Relaxed structures from a DFT study of O on Si's site at the antiphase boundary on (110) in SiC (F-43m)

They can include metastable forms and reference structures, such as a clean host or a free molecule. Learned potentials proposed many of the starting structures, and made any amorphous part.

A guest at one site (C176OSi175), relaxed in r2SCAN:
352
Lattice="6.1609 -8.7129 0 6.1609 8.7129 0 0 0 34.0665" pbc="T T T"
Si 7.732 -6.297 0.648
Si 4.638 -6.309 0.663
C 6.183 -5.223 0.666
Si 1.558 -1.954 0.667
Si 4.639 -1.962 0.666
Si 7.721 -1.957 0.671
Si 10.804 -1.945 0.68
C 3.1 -0.871 0.669
C 6.178 -0.87 0.678
C 9.259 -0.865 0.682
Si 4.642 2.403 0.673
Si 7.717 2.4 0.675
C 3.113 3.508 0.682
C 6.178 3.495 0.685
C 9.257 3.489 0.673
C 6.182 7.852 0.668
Si 6.194 -8.452 2.183
Si 3.093 -4.132 2.215
Si 6.181 -4.137 2.211
Si 9.272 -4.113 2.236
C 4.642 -3.056 2.195
C 7.723 -3.045 2.206
Si 3.105 0.218 2.209
Si 6.179 0.217 2.224
Si 9.26 0.227 2.227
C 1.574 1.325 2.16
C 4.64 1.308 2.203
C 7.716 1.31 2.21
C 10.799 1.318 2.195
Si 6.179 4.588 2.233
C 4.665 5.713 2.243
C 7.718 5.67 2.2
Si 4.622 -6.308 3.724
Si 7.705 -6.318 3.688
Si 1.592 -1.965 3.734
Si 4.651 -1.98 3.732
Si 7.724 -1.964 3.743
Si 4.629 2.391 3.739
Si 7.702 2.397 3.746
C 6.169 -5.235 3.758
Si 10.836 -1.886 3.798
C 3.126 -0.894 3.755
C 6.181 -0.884 3.774
C 9.259 -0.863 3.785
C 3.09 3.479 3.777
C 6.162 3.487 3.78
C 9.232 3.499 3.766
C 6.301 7.948 3.763
O 0.378 0.148 4.986
C 1.516 1.18 5.107
C 4.612 1.289 5.246
C 10.557 1.446 5.246
Si 6.163 -4.154 5.32
Si 3.077 -4.144 5.339
Si 9.24 -4.146 5.33
C 4.625 -3.069 5.25
C 7.703 -3.064 5.253
Si 3.099 0.182 5.302
Si 6.148 0.206 5.329
Si 9.213 0.224 5.335
C 7.662 1.299 5.259
Si 6.16 4.58 5.336
C 4.631 5.674 5.273
C 7.696 5.668 5.262
Si 7.619 -6.439 6.715
Si 4.603 -6.347 6.786
Si 1.547 -1.991 6.799
Si 4.609 -1.997 6.78
Si 7.687 -1.993 6.782
Si 10.732 -1.995 6.815
Si 4.605 2.357 6.773
Si 7.679 2.371 6.786
C 6.141 -5.266 6.889
C 3.07 -0.891 6.902
C 6.145 -0.9 6.912
C 9.217 -0.884 6.915
C 3.037 3.405 6.879
C 6.138 3.466 6.909
C 9.219 3.466 6.944
C 6.136 7.54 7.304
C 6.14 -4.586 8.385
C 3.066 -0.214 8.389
C 6.144 -0.216 8.399
C 9.219 -0.208 8.398
C 3.034 4.088 8.385
C 9.225 4.133 8.425
C 6.137 4.152 8.393
Si 4.6 -3.485 8.528
Si 7.68 -3.496 8.517
Si 1.511 0.853 8.524
Si 4.606 0.879 8.525
Si 7.679 0.885 8.53
Si 10.768 0.867 8.538
Si 4.57 5.206 8.531
Si 7.691 5.23 8.54
C 6.136 8.464 8.49
Si 6.14 -5.681 9.972
C 7.683 -2.406 10.043
Si 3.063 -1.317 9.977
Si 6.144 -1.319 9.976
Si 9.218 -1.317 9.978
C 1.514 1.942 10.047
Si 3.052 3.02 9.975
Si 6.141 3.045 9.977
Si 9.225 3.035 9.991
C 4.604 -2.4 10.051
C 4.603 1.956 10.052
C 7.68 1.961 10.057
C 10.763 1.951 10.061
C 4.592 6.305 10.053
C 7.68 6.318 10.062
Si 6.134 7.384 10.052
C 6.143 -4.58 11.526
C 3.064 -0.221 11.53
C 6.145 -0.222 11.53
C 9.221 -0.222 11.532
C 3.059 4.128 11.526
C 6.142 4.138 11.532
C 9.225 4.137 11.538
Si 4.605 -3.49 11.566
Si 7.683 -3.493 11.562
Si 1.52 0.861 11.571
Si 4.605 0.866 11.566
Si 7.682 0.868 11.568
Si 10.762 0.865 11.578
Si 4.597 5.217 11.569
Si 7.685 5.223 11.573
C 6.139 8.489 11.575
Si 6.145 -5.668 13.083
C 4.606 -2.4 13.1
C 7.685 -2.402 13.097
Si 3.065 -1.312 13.085
Si 6.146 -1.313 13.083
Si 9.224 -1.313 13.085
C 1.524 1.956 13.1
C 4.606 1.956 13.099
C 7.686 1.958 13.102
C 10.765 1.958 13.106
Si 3.064 3.042 13.083
Si 6.145 3.045 13.085
Si 9.226 3.046 13.089
C 4.602 6.309 13.104
C 7.686 6.312 13.107
Si 6.143 7.397 13.109
C 6.148 -4.575 14.627
Si 4.608 -3.485 14.635
Si 7.688 -3.486 14.633
C 3.067 -0.218 14.627
C 6.148 -0.219 14.627
C 9.228 -0.219 14.628
Si 1.526 0.87 14.637
Si 4.608 0.871 14.634
Si 7.688 0.871 14.635
Si 10.768 0.871 14.64
C 3.066 4.136 14.627
C 6.147 4.138 14.629
C 9.228 4.138 14.632
Si 4.606 5.225 14.637
Si 7.689 5.226 14.639
C 6.147 8.494 14.643
Si 6.15 -5.663 16.172
C 4.61 -2.395 16.171
C 7.69 -2.396 16.17
Si 3.07 -1.306 16.172
Si 6.15 -1.307 16.171
Si 9.23 -1.307 16.173
C 1.529 1.961 16.172
C 4.61 1.961 16.171
C 7.69 1.961 16.172
C 10.77 1.962 16.175
Si 3.069 3.049 16.172
Si 6.15 3.049 16.173
Si 9.231 3.05 16.175
C 4.609 6.317 16.174
C 7.69 6.318 16.175
Si 6.15 7.406 16.181
C 6.152 -4.57 17.715
Si 4.612 -3.481 17.709
Si 7.693 -3.481 17.708
C 3.072 -0.214 17.715
C 6.153 -0.214 17.715
C 9.233 -0.214 17.716
Si 1.532 0.875 17.71
Si 4.612 0.875 17.709
Si 7.693 0.875 17.709
Si 10.773 0.875 17.711
C 3.072 4.142 17.715
C 6.153 4.142 17.716
C 9.233 4.143 17.717
Si 4.612 5.231 17.71
Si 7.693 5.232 17.711
C 6.152 8.499 17.721
C 4.615 -2.39 19.242
C 7.695 -2.391 19.242
C 1.534 1.966 19.243
C 4.615 1.966 19.242
C 7.695 1.966 19.243
C 10.776 1.966 19.244
C 4.615 6.322 19.243
C 7.695 6.322 19.244
Si 6.155 -5.659 19.259
Si 3.075 -1.303 19.26
Si 6.155 -1.303 19.259
Si 9.236 -1.303 19.26
Si 3.075 3.053 19.259
Si 6.155 3.053 19.26
Si 9.236 3.054 19.26
Si 6.155 7.41 19.263
C 6.158 -4.564 20.811
Si 4.617 -3.477 20.775
Si 7.698 -3.477 20.775
C 3.077 -0.207 20.811
C 6.158 -0.207 20.811
C 9.238 -0.208 20.811
Si 1.537 0.879 20.776
Si 4.617 0.879 20.775
Si 7.698 0.879 20.776
Si 10.778 0.879 20.776
C 3.077 4.149 20.811
C 6.158 4.149 20.811
C 9.238 4.149 20.812
Si 4.617 5.235 20.776
Si 7.698 5.236 20.777
C 6.158 8.505 20.813
C 4.62 -2.383 22.288
C 7.7 -2.383 22.287
C 1.539 1.973 22.288
C 4.62 1.973 22.288
C 7.7 1.973 22.288
C 10.781 1.973 22.288
C 4.62 6.33 22.289
C 7.7 6.33 22.288
Si 6.16 -5.658 22.362
Si 3.08 -1.301 22.363
Si 6.16 -1.301 22.363
Si 9.241 -1.302 22.363
Si 3.08 3.055 22.363
Si 6.16 3.055 22.363
Si 9.241 3.055 22.363
Si 6.16 7.411 22.364
Si 4.622 -3.462 23.812
Si 7.703 -3.462 23.812
Si 1.542 0.895 23.812
Si 4.622 0.895 23.813
Si 7.703 0.894 23.813
Si 10.783 0.894 23.813
Si 4.622 5.251 23.813
Si 7.703 5.251 23.813
C 6.163 -4.555 23.942
C 3.082 -0.199 23.942
C 6.163 -0.199 23.942
C 9.243 -0.199 23.943
C 3.082 4.158 23.942
C 6.163 4.157 23.943
C 9.243 4.157 23.942
C 6.163 8.514 23.943
C 6.166 -5.24 25.428
C 3.085 -0.884 25.428
C 6.166 -0.883 25.429
C 9.246 -0.884 25.429
C 3.085 3.473 25.429
C 6.166 3.473 25.43
C 9.246 3.473 25.429
C 6.166 7.829 25.429
Si 4.626 -6.333 25.558
Si 7.706 -6.333 25.557
Si 1.545 -1.977 25.558
Si 4.626 -1.977 25.558
Si 7.706 -1.977 25.558
Si 10.787 -1.977 25.559
Si 4.626 2.379 25.559
Si 7.706 2.379 25.559
Si 6.168 -8.494 27.007
Si 3.088 -4.138 27.008
Si 6.168 -4.137 27.007
Si 9.249 -4.137 27.009
Si 3.088 0.219 27.007
Si 6.168 0.219 27.009
Si 9.249 0.219 27.009
Si 6.168 4.575 27.009
C 4.628 -3.056 27.082
C 7.708 -3.055 27.083
C 1.548 1.301 27.082
C 4.628 1.301 27.084
C 7.708 1.301 27.084
C 10.789 1.301 27.083
C 4.628 5.657 27.085
C 7.709 5.657 27.083
Si 4.631 -6.318 28.594
Si 7.711 -6.318 28.593
C 6.171 -5.231 28.558
Si 1.55 -1.962 28.595
Si 4.63 -1.962 28.594
Si 7.711 -1.962 28.596
Si 10.792 -1.961 28.597
C 3.09 -0.875 28.559
C 6.17 -0.875 28.561
C 9.251 -0.875 28.561
Si 4.631 2.395 28.596
Si 7.711 2.394 28.597
C 3.091 3.482 28.561
C 6.171 3.482 28.562
C 9.251 3.481 28.56
C 6.171 7.838 28.559
Si 6.174 -8.492 30.109
Si 3.092 -4.137 30.111
Si 6.173 -4.136 30.109
Si 9.255 -4.135 30.112
C 4.633 -3.049 30.127
C 7.714 -3.048 30.129
Si 3.093 0.22 30.11
Si 6.173 0.22 30.113
Si 9.254 0.22 30.113
C 1.554 1.309 30.124
C 4.633 1.308 30.13
C 7.713 1.308 30.13
C 10.794 1.308 30.127
Si 6.173 4.577 30.114
C 4.634 5.666 30.132
C 7.713 5.664 30.129
Si 4.635 -6.314 31.659
Si 7.718 -6.312 31.654
C 6.176 -5.225 31.651
Si 1.555 -1.958 31.661
Si 4.635 -1.959 31.66
Si 7.716 -1.958 31.662
Si 10.798 -1.956 31.666
C 3.096 -0.87 31.653
C 6.175 -0.869 31.656
C 9.256 -0.868 31.658
Si 4.636 2.399 31.664
Si 7.715 2.397 31.664
C 3.097 3.491 31.657
C 6.175 3.488 31.659
C 9.255 3.487 31.654
C 6.177 7.846 31.653
Si 6.18 -8.484 33.191
Si 3.096 -4.135 33.197
Si 6.178 -4.133 33.193
Si 9.264 -4.126 33.2
C 4.637 -3.047 33.195
C 7.719 -3.044 33.199
Si 3.099 0.223 33.195
Si 6.177 0.221 33.201
Si 9.257 0.223 33.202
C 1.562 1.317 33.188
C 4.638 1.312 33.202
C 7.716 1.311 33.203
C 10.798 1.312 33.196
Si 6.177 4.581 33.204
C 4.641 5.674 33.208
C 7.717 5.668 33.199

A guest at one site (C176OSi175), relaxed in r2SCAN:
352
Lattice="6.1609 -8.7129 0 6.1609 8.7129 0 0 0 34.0665" pbc="T T T"
Si 4.589 -6.296 0.648
Si 7.683 -6.308 0.662
C 6.138 -5.222 0.665
Si 4.6 -1.956 0.671
Si 7.681 -1.961 0.665
Si 10.763 -1.954 0.666
Si 1.517 -1.945 0.679
C 3.061 -0.864 0.681
C 6.142 -0.87 0.677
C 9.22 -0.87 0.669
Si 4.604 2.4 0.675
Si 7.678 2.404 0.672
C 3.064 3.49 0.673
C 6.142 3.495 0.684
C 9.208 3.509 0.681
C 6.138 7.853 0.667
Si 6.126 -8.451 2.182
Si 3.048 -4.112 2.236
Si 6.139 -4.137 2.211
Si 9.228 -4.132 2.215
C 7.679 -3.055 2.195
C 4.598 -3.044 2.205
Si 3.06 0.227 2.226
Si 6.141 0.218 2.224
Si 9.215 0.219 2.209
C 1.521 1.319 2.194
C 4.604 1.31 2.209
C 7.68 1.309 2.203
C 10.746 1.326 2.16
Si 6.142 4.589 2.232
C 4.603 5.671 2.199
C 7.655 5.714 2.242
Si 4.616 -6.317 3.687
Si 7.698 -6.307 3.724
Si 4.596 -1.964 3.742
Si 7.67 -1.979 3.731
Si 10.728 -1.965 3.733
Si 4.619 2.398 3.745
Si 7.692 2.392 3.739
C 6.151 -5.234 3.757
Si 1.485 -1.885 3.798
C 3.061 -0.862 3.785
C 6.14 -0.883 3.773
C 9.195 -0.894 3.754
C 3.088 3.5 3.766
C 6.158 3.488 3.779
C 9.231 3.48 3.776
C 6.02 7.949 3.762
O 11.942 0.149 4.985
C 10.805 1.181 5.107
C 7.696 -3.069 5.25
C 7.708 1.29 5.245
C 1.764 1.447 5.245
Si 6.157 -4.153 5.319
Si 3.081 -4.146 5.329
Si 9.243 -4.143 5.338
C 4.617 -3.064 5.252
Si 3.107 0.225 5.334
Si 6.172 0.207 5.329
Si 9.221 0.183 5.301
C 4.658 1.3 5.258
Si 6.161 4.581 5.335
C 4.624 5.669 5.261
C 7.69 5.675 5.272
Si 4.702 -6.438 6.715
Si 7.717 -6.346 6.785
Si 1.588 -1.994 6.814
Si 4.633 -1.992 6.782
Si 7.712 -1.996 6.779
Si 10.774 -1.99 6.799
Si 4.642 2.372 6.785
Si 7.715 2.358 6.772
C 6.179 -5.265 6.889
C 3.103 -0.883 6.915
C 6.175 -0.899 6.911
C 9.25 -0.89 6.901
C 9.284 3.406 6.878
C 3.101 3.467 6.943
C 6.182 3.467 6.909
C 6.184 7.541 7.303
C 6.18 -4.584 8.384
C 3.102 -0.207 8.397
C 6.176 -0.214 8.398
C 9.254 -0.213 8.389
C 3.096 4.134 8.424
C 9.286 4.09 8.384
C 6.184 4.153 8.393
Si 4.641 -3.495 8.516
Si 7.721 -3.484 8.527
Si 1.553 0.869 8.538
Si 4.641 0.886 8.53
Si 7.715 0.881 8.525
Si 10.81 0.854 8.524
Si 4.629 5.231 8.539
Si 7.75 5.208 8.53
C 6.185 8.465 8.489
Si 6.18 -5.68 9.972
C 4.638 -2.405 10.043
Si 3.102 -1.316 9.978
Si 6.176 -1.318 9.975
Si 9.257 -1.316 9.976
C 10.807 1.943 10.046
Si 3.096 3.036 9.99
Si 6.18 3.047 9.977
Si 9.268 3.021 9.974
C 7.716 -2.398 10.05
C 1.558 1.952 10.061
C 4.641 1.962 10.056
C 7.717 1.957 10.051
C 4.641 6.32 10.061
C 7.729 6.307 10.052
Si 6.186 7.385 10.051
C 6.177 -4.578 11.525
C 3.099 -0.22 11.531
C 6.176 -0.221 11.529
C 9.257 -0.219 11.529
C 3.096 4.138 11.537
C 6.178 4.14 11.531
C 9.262 4.13 11.525
Si 4.638 -3.491 11.561
Si 7.716 -3.489 11.565
Si 1.559 0.866 11.578
Si 4.639 0.869 11.568
Si 7.716 0.867 11.565
Si 10.801 0.862 11.57
Si 4.636 5.224 11.572
Si 7.724 5.219 11.569
C 6.182 8.49 11.574
Si 6.176 -5.667 13.082
C 4.635 -2.4 13.096
C 7.715 -2.398 13.099
Si 3.096 -1.312 13.084
Si 6.175 -1.311 13.082
Si 9.255 -1.311 13.084
C 1.556 1.96 13.105
C 4.635 1.959 13.101
C 7.715 1.958 13.098
C 10.797 1.957 13.099
Si 3.095 3.048 13.089
Si 6.175 3.047 13.084
Si 9.257 3.044 13.082
C 4.635 6.314 13.106
C 7.718 6.311 13.103
Si 6.177 7.399 13.108
C 6.173 -4.574 14.626
Si 4.633 -3.485 14.632
Si 7.713 -3.484 14.634
C 3.093 -0.217 14.627
C 6.173 -0.217 14.626
C 9.254 -0.217 14.627
Si 1.553 0.873 14.639
Si 4.633 0.873 14.635
Si 7.713 0.872 14.633
Si 10.795 0.872 14.636
C 3.092 4.14 14.631
C 6.173 4.139 14.628
C 9.254 4.137 14.626
Si 4.632 5.228 14.639
Si 7.715 5.226 14.637
C 6.174 8.495 14.642
Si 6.171 -5.661 16.171
C 4.63 -2.394 16.169
C 7.711 -2.393 16.171
Si 3.09 -1.305 16.172
Si 6.17 -1.305 16.171
Si 9.251 -1.305 16.172
C 1.55 1.963 16.174
C 4.63 1.963 16.172
C 7.711 1.962 16.17
C 10.792 1.963 16.171
Si 3.09 3.052 16.174
Si 6.171 3.051 16.172
Si 9.251 3.051 16.171
C 4.631 6.319 16.174
C 7.711 6.318 16.173
Si 6.171 7.407 16.18
C 6.168 -4.569 17.714
Si 4.628 -3.48 17.708
Si 7.708 -3.479 17.708
C 3.088 -0.213 17.715
C 6.168 -0.213 17.714
C 9.249 -0.212 17.715
Si 1.548 0.877 17.711
Si 4.628 0.877 17.709
Si 7.708 0.877 17.708
Si 10.789 0.877 17.709
C 3.088 4.144 17.716
C 6.168 4.144 17.715
C 9.249 4.143 17.714
Si 4.628 5.233 17.71
Si 7.709 5.233 17.71
C 6.168 8.5 17.72
C 4.625 -2.389 19.241
C 7.706 -2.389 19.241
C 1.545 1.968 19.243
C 4.625 1.967 19.242
C 7.706 1.967 19.241
C 10.786 1.968 19.242
C 4.625 6.324 19.243
C 7.706 6.323 19.243
Si 6.166 -5.658 19.259
Si 3.085 -1.302 19.259
Si 6.166 -1.301 19.258
Si 9.246 -1.301 19.259
Si 3.085 3.055 19.26
Si 6.166 3.055 19.259
Si 9.246 3.055 19.259
Si 6.166 7.411 19.262
C 6.163 -4.562 20.81
Si 4.623 -3.476 20.775
Si 7.703 -3.476 20.775
C 3.083 -0.206 20.81
C 6.163 -0.206 20.81
C 9.244 -0.206 20.81
Si 1.542 0.881 20.776
Si 4.623 0.881 20.775
Si 7.703 0.881 20.775
Si 10.784 0.881 20.775
C 3.083 4.151 20.811
C 6.163 4.15 20.811
C 9.244 4.15 20.81
Si 4.623 5.237 20.776
Si 7.703 5.237 20.776
C 6.163 8.507 20.812
C 4.62 -2.382 22.287
C 7.701 -2.382 22.287
C 1.54 1.975 22.288
C 4.62 1.975 22.287
C 7.701 1.975 22.287
C 10.781 1.975 22.287
C 4.62 6.331 22.288
C 7.701 6.331 22.288
Si 6.161 -5.656 22.362
Si 3.08 -1.3 22.362
Si 6.161 -1.3 22.362
Si 9.241 -1.3 22.362
Si 3.08 3.056 22.363
Si 6.16 3.056 22.363
Si 9.241 3.056 22.362
Si 6.16 7.413 22.363
Si 4.618 -3.46 23.812
Si 7.698 -3.461 23.812
Si 1.537 0.896 23.812
Si 4.618 0.896 23.812
Si 7.698 0.896 23.812
Si 10.779 0.896 23.812
Si 4.618 5.252 23.812
Si 7.698 5.252 23.813
C 6.158 -4.554 23.941
C 3.077 -0.198 23.942
C 6.158 -0.198 23.942
C 9.238 -0.198 23.941
C 3.077 4.159 23.942
C 6.158 4.159 23.942
C 9.238 4.159 23.942
C 6.158 8.515 23.942
C 6.155 -5.239 25.427
C 3.074 -0.883 25.429
C 6.155 -0.882 25.428
C 9.235 -0.883 25.428
C 3.074 3.474 25.428
C 6.155 3.474 25.429
C 9.235 3.474 25.428
C 6.155 7.83 25.428
Si 4.614 -6.332 25.556
Si 7.695 -6.332 25.557
Si 1.534 -1.976 25.558
Si 4.614 -1.976 25.558
Si 7.695 -1.976 25.557
Si 10.775 -1.976 25.558
Si 4.614 2.38 25.558
Si 7.695 2.38 25.558
Si 6.152 -8.493 27.007
Si 3.072 -4.136 27.008
Si 6.152 -4.136 27.006
Si 9.233 -4.137 27.007
Si 3.072 0.22 27.008
Si 6.152 0.22 27.008
Si 9.233 0.22 27.007
Si 6.152 4.576 27.009
C 4.612 -3.055 27.083
C 7.693 -3.055 27.082
C 1.531 1.301 27.082
C 4.612 1.301 27.083
C 7.693 1.302 27.083
C 10.773 1.302 27.081
C 4.612 5.658 27.083
C 7.692 5.658 27.084
Si 4.609 -6.317 28.592
Si 7.69 -6.317 28.593
C 6.15 -5.231 28.557
Si 1.529 -1.961 28.596
Si 4.609 -1.961 28.595
Si 7.69 -1.961 28.594
Si 10.77 -1.961 28.594
C 3.069 -0.874 28.561
C 6.15 -0.874 28.56
C 9.23 -0.875 28.558
Si 4.61 2.395 28.596
Si 7.69 2.396 28.595
C 3.069 3.482 28.559
C 6.15 3.482 28.561
C 9.23 3.483 28.56
C 6.149 7.839 28.558
Si 6.146 -8.491 30.108
Si 3.066 -4.134 30.112
Si 6.147 -4.135 30.108
Si 9.228 -4.136 30.11
C 4.607 -3.047 30.128
C 7.688 -3.048 30.126
Si 3.067 0.221 30.112
Si 6.148 0.221 30.112
Si 9.227 0.221 30.109
C 1.526 1.309 30.126
C 4.607 1.308 30.13
C 7.687 1.309 30.129
C 10.767 1.31 30.123
Si 6.147 4.577 30.113
C 4.607 5.665 30.128
C 7.687 5.667 30.131
Si 4.602 -6.311 31.654
Si 7.685 -6.314 31.658
C 6.144 -5.225 31.65
Si 1.523 -1.955 31.665
Si 4.604 -1.957 31.662
Si 7.685 -1.959 31.659
Si 10.765 -1.958 31.66
C 3.064 -0.867 31.657
C 6.145 -0.869 31.656
C 9.225 -0.869 31.652
Si 4.606 2.398 31.664
Si 7.685 2.399 31.663
C 3.065 3.487 31.654
C 6.145 3.489 31.659
C 9.223 3.491 31.656
C 6.143 7.847 31.652
Si 6.14 -8.484 33.19
Si 3.057 -4.126 33.199
Si 6.142 -4.132 33.192
Si 9.225 -4.134 33.196
C 4.601 -3.043 33.198
C 7.684 -3.047 33.194
Si 3.063 0.224 33.201
Si 6.143 0.222 33.2
Si 9.222 0.223 33.194
C 1.522 1.313 33.195
C 4.604 1.312 33.202
C 7.683 1.313 33.201
C 10.758 1.317 33.187
Si 6.143 4.581 33.203
C 4.603 5.669 33.198
C 7.68 5.675 33.207
